Relaxed structures from a DFT study of HI adsorbed on bare W(110)

They can include metastable forms and reference structures, such as a clean host or a free molecule. Learned potentials proposed many of the starting structures, and made any amorphous part.

A slab (HIW64), relaxed in r2SCAN+rVV10 with the first 32 atoms held:
66
Lattice="10.9511 0 0 -3.6504 10.3248 0 0 0 24" pbc="T T F"
W 0.913 1.291 5
W 3.65 1.291 5
W 6.388 1.291 5
W 9.126 1.291 5
W 0 3.872 5
W 2.738 3.872 5
W 5.476 3.872 5
W 8.213 3.872 5
W -0.913 6.453 5
W 1.825 6.453 5
W 4.563 6.453 5
W 7.301 6.453 5
W -1.825 9.034 5
W 0.913 9.034 5
W 3.65 9.034 5
W 6.388 9.034 5
W 0 0 7.235
W 2.738 0 7.235
W 5.476 0 7.235
W 8.213 0 7.235
W -0.913 2.581 7.235
W 1.825 2.581 7.235
W 4.563 2.581 7.235
W 7.301 2.581 7.235
W -1.825 5.162 7.235
W 0.913 5.162 7.235
W 3.65 5.162 7.235
W 6.388 5.162 7.235
W -2.738 7.744 7.235
W 0 7.744 7.235
W 2.738 7.744 7.235
W 5.476 7.744 7.235
W 0.91 1.29 9.475
W 3.65 1.281 9.474
W 6.382 1.294 9.48
W 9.125 1.29 9.479
W -0.001 3.874 9.473
W 2.742 3.871 9.485
W 5.471 3.872 9.485
W 8.217 3.869 9.472
W 1.831 6.449 9.482
W -0.911 6.452 9.479
W 4.56 6.462 9.471
W 7.302 6.451 9.481
W -1.826 9.032 9.482
W 0.914 9.032 9.475
W 3.649 9.037 9.474
W 6.388 9.035 9.482
W 0.001 0 11.646
W 5.482 0.001 11.64
W 8.215 0.003 11.643
W 1.796 2.564 11.618
W 7.314 2.59 11.643
W 10.034 2.582 11.646
W -1.817 5.158 11.645
W 0.899 5.153 11.646
W 6.416 5.173 11.615
W -2.736 7.749 11.649
W 0.002 7.74 11.642
W 2.737 7.745 11.64
W 5.478 7.753 11.635
W -0.912 10.316 11.638
W 4.591 2.559 11.684
W 3.631 5.19 11.682
I 3.943 3.843 14.126
H 5.413 4.319 14.848

A slab (HIW64), relaxed in r2SCAN+rVV10 with the first 32 atoms held:
66
Lattice="10.9511 0 0 -3.6504 10.3248 0 0 0 24" pbc="T T F"
W 0.913 1.291 5
W 3.65 1.291 5
W 6.388 1.291 5
W 9.126 1.291 5
W 0 3.872 5
W 2.738 3.872 5
W 5.476 3.872 5
W 8.213 3.872 5
W -0.913 6.453 5
W 1.825 6.453 5
W 4.563 6.453 5
W 7.301 6.453 5
W -1.825 9.034 5
W 0.913 9.034 5
W 3.65 9.034 5
W 6.388 9.034 5
W 0 0 7.235
W 2.738 0 7.235
W 5.476 0 7.235
W 8.213 0 7.235
W -0.913 2.581 7.235
W 1.825 2.581 7.235
W 4.563 2.581 7.235
W 7.301 2.581 7.235
W -1.825 5.162 7.235
W 0.913 5.162 7.235
W 3.65 5.162 7.235
W 6.388 5.162 7.235
W -2.738 7.744 7.235
W 0 7.744 7.235
W 2.738 7.744 7.235
W 5.476 7.744 7.235
W 0.914 1.287 9.481
W 3.651 1.293 9.471
W 6.388 1.294 9.476
W 9.125 1.291 9.48
W -0.013 3.862 9.461
W 2.73 3.877 9.486
W 5.47 3.877 9.483
W 8.211 3.871 9.475
W -0.909 6.449 9.482
W 7.3 6.449 9.471
W 1.826 6.452 9.487
W 4.556 6.456 9.494
W -1.82 9.031 9.48
W 0.915 9.032 9.482
W 3.655 9.049 9.464
W 6.389 9.036 9.478
W 2.74 0.004 11.645
W 5.468 0.007 11.64
W 10.941 -0.001 11.64
W -0.911 2.584 11.633
W 1.831 2.575 11.629
W 4.561 2.579 11.641
W 7.297 2.585 11.639
W 9.118 5.166 11.636
W -2.733 7.734 11.639
W 5.483 7.765 11.647
W 4.557 10.321 11.636
W 3.67 5.13 11.712
W 0.887 5.152 11.656
W 6.403 5.158 11.651
W -0.042 7.771 11.658
W 2.717 7.798 11.658
H 5.151 6.057 12.748
I 2.221 6.16 13.943

A slab (HIW64), relaxed in r2SCAN+rVV10 with the first 32 atoms held:
66
Lattice="10.9511 0 0 -3.6504 10.3248 0 0 0 24" pbc="T T F"
W 0.913 1.291 5
W 3.65 1.291 5
W 6.388 1.291 5
W 9.126 1.291 5
W 0 3.872 5
W 2.738 3.872 5
W 5.476 3.872 5
W 8.213 3.872 5
W -0.913 6.453 5
W 1.825 6.453 5
W 4.563 6.453 5
W 7.301 6.453 5
W -1.825 9.034 5
W 0.913 9.034 5
W 3.65 9.034 5
W 6.388 9.034 5
W 0 0 7.235
W 2.738 0 7.235
W 5.476 0 7.235
W 8.213 0 7.235
W -0.913 2.581 7.235
W 1.825 2.581 7.235
W 4.563 2.581 7.235
W 7.301 2.581 7.235
W -1.825 5.162 7.235
W 0.913 5.162 7.235
W 3.65 5.162 7.235
W 6.388 5.162 7.235
W -2.738 7.744 7.235
W 0 7.744 7.235
W 2.738 7.744 7.235
W 5.476 7.744 7.235
W 0.92 1.286 9.485
W 3.65 1.292 9.487
W 6.385 1.292 9.482
W 9.128 1.292 9.471
W 0.007 3.868 9.482
W 2.743 3.866 9.494
W 5.489 3.881 9.464
W 8.217 3.873 9.476
W -0.912 6.451 9.475
W 1.822 6.452 9.471
W 4.564 6.454 9.478
W 7.302 6.452 9.48
W -1.83 9.019 9.46
W 0.908 9.037 9.482
W 3.646 9.038 9.48
W 6.384 9.035 9.481
W 8.217 0.003 11.645
W 10.943 0.004 11.628
W 7.31 2.576 11.64
W 10.038 2.578 11.641
W -1.82 5.16 11.638
W 3.668 5.177 11.646
W 6.387 5.155 11.635
W -2.736 7.745 11.633
W 0.006 7.737 11.636
W 2.727 7.745 11.639
W 5.479 7.733 11.64
W 1.788 2.588 11.712
W 4.621 2.58 11.658
W 0.903 5.175 11.651
W -0.913 10.297 11.656
W 1.865 10.294 11.658
H 2.168 4.293 12.748
I 3.244 1.567 13.943

A slab (HIW64), relaxed in rev-vdW-DF2 with the first 32 atoms held:
66
Lattice="10.9873 0 0 -3.6624 10.3589 0 0 0 24.0792" pbc="T T F"
W 0.916 1.295 5.016
W 3.662 1.295 5.016
W 6.409 1.295 5.016
W 9.156 1.295 5.016
W 0 3.885 5.016
W 2.747 3.885 5.016
W 5.494 3.885 5.016
W 8.24 3.885 5.016
W -0.916 6.474 5.016
W 1.831 6.474 5.016
W 4.578 6.474 5.016
W 7.325 6.474 5.016
W -1.831 9.064 5.016
W 0.916 9.064 5.016
W 3.662 9.064 5.016
W 6.409 9.064 5.016
W 0 0 7.259
W 2.747 0 7.259
W 5.494 0 7.259
W 8.24 0 7.259
W -0.916 2.59 7.259
W 1.831 2.59 7.259
W 4.578 2.59 7.259
W 7.325 2.59 7.259
W -1.831 5.179 7.259
W 0.916 5.179 7.259
W 3.662 5.179 7.259
W 6.409 5.179 7.259
W -2.747 7.77 7.259
W 0 7.77 7.259
W 2.747 7.77 7.259
W 5.494 7.77 7.259
W 0.911 1.293 9.499
W 3.662 1.286 9.502
W 6.402 1.299 9.508
W 9.155 1.294 9.505
W -0.001 3.886 9.501
W 2.751 3.884 9.511
W 5.488 3.884 9.512
W 8.244 3.882 9.499
W -0.914 6.473 9.506
W 1.838 6.47 9.509
W 4.576 6.485 9.497
W 7.326 6.473 9.506
W -1.831 9.063 9.509
W 0.917 9.062 9.503
W 3.66 9.067 9.502
W 6.409 9.064 9.508
W 1.8 2.567 11.648
W 6.437 5.195 11.647
W -0.001 0 11.678
W 5.497 -0.001 11.675
W 8.24 0.002 11.674
W 4.607 2.565 11.712
W 7.337 2.6 11.675
W 10.065 2.59 11.678
W -1.822 5.176 11.677
W 0.901 5.169 11.678
W 3.644 5.207 11.707
W -2.744 7.774 11.681
W 0.003 7.765 11.674
W 2.747 7.771 11.673
W 5.497 7.779 11.668
W -0.917 10.348 11.671
I 3.884 3.826 14.17
H 5.346 4.288 14.973

A slab (HIW64), relaxed in vdW-DF2 with the first 32 atoms held:
66
Lattice="11.2424 0 0 -3.7475 10.5994 0 0 0 24.6384" pbc="T T F"
W 0.937 1.325 5.133
W 3.747 1.325 5.133
W 6.558 1.325 5.133
W 9.369 1.325 5.133
W 0 3.975 5.133
W 2.811 3.975 5.133
W 5.622 3.975 5.133
W 8.431 3.975 5.133
W -0.937 6.625 5.133
W 1.873 6.625 5.133
W 4.684 6.625 5.133
W 7.495 6.625 5.133
W -1.874 9.274 5.133
W 0.937 9.274 5.133
W 3.747 9.274 5.133
W 6.558 9.274 5.133
W 0 0 7.427
W 2.811 0 7.427
W 5.622 0 7.427
W 8.431 0 7.427
W -0.937 2.65 7.427
W 1.873 2.65 7.427
W 4.684 2.65 7.427
W 7.495 2.65 7.427
W -1.874 5.299 7.427
W 0.937 5.299 7.427
W 3.747 5.299 7.427
W 6.558 5.299 7.427
W -2.811 7.95 7.427
W 0 7.95 7.427
W 2.811 7.95 7.427
W 5.622 7.95 7.427
W 0.933 1.323 9.724
W 3.748 1.321 9.732
W 6.551 1.329 9.732
W 9.368 1.324 9.729
W -0.002 3.976 9.724
W 2.814 3.976 9.736
W 5.615 3.974 9.736
W 8.435 3.972 9.722
W -0.935 6.624 9.73
W 1.882 6.619 9.734
W 4.682 6.631 9.726
W 7.496 6.624 9.729
W -1.874 9.275 9.734
W 0.938 9.273 9.728
W 3.746 9.277 9.727
W 6.557 9.273 9.733
W 1.838 2.623 11.92
W 7.505 2.66 11.947
W 6.589 5.319 11.917
W 2.812 7.953 11.948
W 5.628 7.961 11.945
W -0.943 10.588 11.949
W 1.876 10.597 11.95
W 8.43 0.002 11.95
W 4.71 2.627 11.984
W 10.298 2.649 11.952
W -1.864 5.297 11.951
W 0.922 5.289 11.95
W 3.731 5.326 11.986
W 0.003 7.946 11.95
W -2.806 7.956 11.957
W 7.493 10.598 11.955
I 3.93 3.942 14.695
H 5.321 4.402 15.588

A slab (HIW64), relaxed in RPBE with the first 32 atoms held:
66
Lattice="11.0749 0 0 -3.6916 10.4415 0 0 0 24.2712" pbc="T T F"
W 0.923 1.306 5.057
W 3.691 1.306 5.057
W 6.46 1.306 5.057
W 9.229 1.306 5.057
W 0 3.916 5.057
W 2.769 3.916 5.057
W 5.538 3.916 5.057
W 8.306 3.916 5.057
W -0.923 6.526 5.057
W 1.846 6.526 5.057
W 4.615 6.526 5.057
W 7.383 6.526 5.057
W -1.846 9.136 5.057
W 0.923 9.136 5.057
W 3.691 9.136 5.057
W 6.46 9.136 5.057
W 0 0 7.317
W 2.769 0 7.317
W 5.538 0 7.317
W 8.306 0 7.317
W -0.923 2.61 7.317
W 1.846 2.61 7.317
W 4.615 2.61 7.317
W 7.384 2.61 7.317
W -1.846 5.22 7.317
W 0.923 5.22 7.317
W 3.691 5.22 7.317
W 6.46 5.22 7.317
W -2.769 7.831 7.317
W 0 7.831 7.317
W 2.769 7.831 7.317
W 5.538 7.831 7.317
W 0.919 1.304 9.578
W 3.691 1.298 9.582
W 6.453 1.31 9.588
W 9.228 1.305 9.584
W -0.001 3.917 9.579
W 2.773 3.914 9.592
W 5.531 3.916 9.592
W 8.309 3.913 9.577
W -0.92 6.525 9.585
W 1.854 6.521 9.589
W 4.613 6.535 9.577
W 7.385 6.525 9.585
W -1.846 9.135 9.587
W 0.924 9.134 9.582
W 3.69 9.139 9.581
W 6.46 9.137 9.587
W 1.813 2.587 11.74
W 6.488 5.235 11.738
W -0.001 0 11.769
W 5.541 0 11.767
W 8.306 0.002 11.766
W 4.641 2.589 11.814
W 7.394 2.62 11.767
W 10.145 2.61 11.769
W -1.837 5.217 11.767
W 0.909 5.21 11.77
W 3.675 5.246 11.81
W -2.766 7.836 11.772
W 0.003 7.828 11.766
W 2.768 7.833 11.765
W 5.541 7.84 11.76
W -0.924 10.432 11.763
I 3.891 3.856 14.317
H 5.305 4.313 15.193

A slab (HIW64), relaxed in rev-vdW-DF2 with the first 32 atoms held:
66
Lattice="10.9873 0 0 -3.6624 10.3589 0 0 0 24.0792" pbc="T T F"
W 0.916 1.295 5.016
W 3.662 1.295 5.016
W 6.409 1.295 5.016
W 9.156 1.295 5.016
W 0 3.885 5.016
W 2.747 3.885 5.016
W 5.494 3.885 5.016
W 8.24 3.885 5.016
W -0.916 6.474 5.016
W 1.831 6.474 5.016
W 4.578 6.474 5.016
W 7.325 6.474 5.016
W -1.831 9.064 5.016
W 0.916 9.064 5.016
W 3.662 9.064 5.016
W 6.409 9.064 5.016
W 0 0 7.259
W 2.747 0 7.259
W 5.494 0 7.259
W 8.24 0 7.259
W -0.916 2.59 7.259
W 1.831 2.59 7.259
W 4.578 2.59 7.259
W 7.325 2.59 7.259
W -1.831 5.179 7.259
W 0.916 5.179 7.259
W 3.662 5.179 7.259
W 6.409 5.179 7.259
W -2.747 7.77 7.259
W 0 7.77 7.259
W 2.747 7.77 7.259
W 5.494 7.77 7.259
W 0.924 1.289 9.511
W 3.661 1.296 9.512
W 6.406 1.298 9.508
W 9.158 1.296 9.499
W 0.006 3.881 9.509
W 2.752 3.878 9.521
W 5.507 3.893 9.492
W 8.243 3.885 9.504
W -0.915 6.472 9.502
W 1.828 6.474 9.498
W 4.58 6.475 9.504
W 7.326 6.473 9.508
W -1.835 9.049 9.488
W 0.91 9.066 9.508
W 3.659 9.066 9.506
W 6.406 9.065 9.508
W 8.245 0.003 11.678
W 10.978 -0.001 11.66
W 1.786 2.601 11.736
W 4.633 2.582 11.69
W 7.332 2.584 11.673
W 10.069 2.585 11.673
W -1.826 5.177 11.671
W 0.903 5.196 11.681
W 3.685 5.195 11.677
W 6.409 5.174 11.67
W -2.746 7.77 11.667
W 0.005 7.764 11.669
W 2.738 7.769 11.671
W 5.496 7.759 11.673
W -0.912 10.335 11.688
W 1.874 10.326 11.681
H 2.173 4.317 12.787
I 3.211 1.598 13.996

A slab (HIW64), relaxed in vdW-DF2 with the first 32 atoms held:
66
Lattice="11.2424 0 0 -3.7475 10.5994 0 0 0 24.6384" pbc="T T F"
W 0.937 1.325 5.133
W 3.747 1.325 5.133
W 6.558 1.325 5.133
W 9.369 1.325 5.133
W 0 3.975 5.133
W 2.811 3.975 5.133
W 5.622 3.975 5.133
W 8.431 3.975 5.133
W -0.937 6.625 5.133
W 1.873 6.625 5.133
W 4.684 6.625 5.133
W 7.495 6.625 5.133
W -1.874 9.274 5.133
W 0.937 9.274 5.133
W 3.747 9.274 5.133
W 6.558 9.274 5.133
W 0 0 7.427
W 2.811 0 7.427
W 5.622 0 7.427
W 8.431 0 7.427
W -0.937 2.65 7.427
W 1.873 2.65 7.427
W 4.684 2.65 7.427
W 7.495 2.65 7.427
W -1.874 5.299 7.427
W 0.937 5.299 7.427
W 3.747 5.299 7.427
W 6.558 5.299 7.427
W -2.811 7.95 7.427
W 0 7.95 7.427
W 2.811 7.95 7.427
W 5.622 7.95 7.427
W 0.946 1.321 9.738
W 3.746 1.327 9.743
W 6.555 1.328 9.73
W 9.371 1.326 9.722
W 0.007 3.971 9.732
W 2.814 3.967 9.747
W 5.632 3.979 9.722
W 8.434 3.976 9.728
W -0.937 6.623 9.725
W 1.87 6.624 9.722
W 4.687 6.624 9.729
W 7.495 6.624 9.733
W -1.876 9.262 9.717
W 0.931 9.277 9.73
W 3.746 9.275 9.728
W 6.556 9.275 9.732
W 7.501 2.646 11.947
W 10.304 2.643 11.946
W -1.865 5.295 11.946
W 6.557 5.298 11.948
W -2.81 7.947 11.943
W 0.006 7.945 11.943
W 2.804 7.951 11.944
W 1.918 10.564 11.947
W 7.482 10.594 11.932
W 8.437 0.002 11.953
W 4.749 2.635 11.971
W 1.821 2.657 12.012
W 0.918 5.324 11.953
W 3.779 5.322 11.952
W 5.625 7.939 11.951
W -0.931 10.576 11.969
H 2.218 4.447 13.048
I 3.225 1.665 14.425

A slab (HIW64), relaxed in RPBE with the first 32 atoms held:
66
Lattice="11.0749 0 0 -3.6916 10.4415 0 0 0 24.2712" pbc="T T F"
W 0.923 1.306 5.057
W 3.691 1.306 5.057
W 6.46 1.306 5.057
W 9.229 1.306 5.057
W 0 3.916 5.057
W 2.769 3.916 5.057
W 5.538 3.916 5.057
W 8.306 3.916 5.057
W -0.923 6.526 5.057
W 1.846 6.526 5.057
W 4.615 6.526 5.057
W 7.383 6.526 5.057
W -1.846 9.136 5.057
W 0.923 9.136 5.057
W 3.691 9.136 5.057
W 6.46 9.136 5.057
W 0 0 7.317
W 2.769 0 7.317
W 5.538 0 7.317
W 8.306 0 7.317
W -0.923 2.61 7.317
W 1.846 2.61 7.317
W 4.615 2.61 7.317
W 7.384 2.61 7.317
W -1.846 5.22 7.317
W 0.923 5.22 7.317
W 3.691 5.22 7.317
W 6.46 5.22 7.317
W -2.769 7.831 7.317
W 0 7.831 7.317
W 2.769 7.831 7.317
W 5.538 7.831 7.317
W 0.932 1.3 9.591
W 3.69 1.306 9.594
W 6.457 1.307 9.587
W 9.231 1.306 9.577
W 0.008 3.911 9.589
W 2.774 3.909 9.6
W 5.55 3.923 9.572
W 8.31 3.916 9.582
W -0.922 6.523 9.581
W 1.843 6.525 9.577
W 4.616 6.526 9.583
W 7.384 6.525 9.586
W -1.85 9.121 9.568
W 0.917 9.139 9.587
W 3.688 9.139 9.584
W 6.457 9.137 9.587
W 8.311 0.003 11.769
W 11.067 0.001 11.752
W 1.805 2.619 11.836
W 4.671 2.604 11.787
W 7.39 2.604 11.764
W 10.151 2.605 11.765
W -1.84 5.217 11.763
W 0.913 5.235 11.775
W 3.713 5.237 11.77
W 6.459 5.214 11.761
W -2.767 7.831 11.757
W 0.006 7.826 11.761
W 2.761 7.832 11.763
W 5.54 7.821 11.765
W -0.92 10.417 11.784
W 1.888 10.409 11.774
H 2.184 4.343 12.875
I 3.244 1.605 14.12
